Relaxed crystal structures

NiRu3Ga4 (Pmmm), relaxed in r2SCAN+rVV10:
{"group": "Pmmm", "cell": {"a": 3.033, "b": 4.136, "c": 8.307}, "sites": [["Ni", "1a", 0, 0, 0], ["Ru", "1c", 0, 0, 0.5], ["Ru", "2r", 0, 0.5, 0.2383], ["Ga", "1f", 0.5, 0.5, 0], ["Ga", "1h", 0.5, 0.5, 0.5], ["Ga", "2s", 0.5, 0, 0.2488]]}

NiRu3Ga4 (Im-3m), relaxed in r2SCAN+rVV10:
{"group": "Im-3m", "cell": {"a": 5.928}, "sites": [["Ni", "2a", 0, 0, 0], ["Ru", "6b", 0, 0.5, 0.5], ["Ga", "8c", 0.25, 0.25, 0.25]]}

LaAu3Ga4 (P4/mmm), relaxed in r2SCAN+rVV10:
{"group": "P4/mmm", "cell": {"a": 4.342, "c": 8.46}, "sites": [["La", "1a", 0, 0, 0], ["Au", "1b", 0, 0, 0.5], ["Au", "2h", 0.5, 0.5, 0.16], ["Ga", "4i", 0, 0.5, 0.3264]]}

Ru3PdGa4 (Pmmm), relaxed in r2SCAN+rVV10:
{"group": "Pmmm", "cell": {"a": 3.05, "b": 4.197, "c": 8.454}, "sites": [["Ru", "1a", 0, 0, 0], ["Ru", "2r", 0, 0.5, 0.258], ["Pd", "1c", 0, 0, 0.5], ["Ga", "1f", 0.5, 0.5, 0], ["Ga", "1h", 0.5, 0.5, 0.5], ["Ga", "2s", 0.5, 0, 0.2411]]}

KAu3Ga4 (P4/mmm), relaxed in r2SCAN+rVV10:
{"group": "P4/mmm", "cell": {"a": 4.491, "c": 8.245}, "sites": [["K", "1a", 0, 0, 0], ["Au", "1b", 0, 0, 0.5], ["Au", "2h", 0.5, 0.5, 0.172], ["Ga", "4i", 0, 0.5, 0.3272]]}
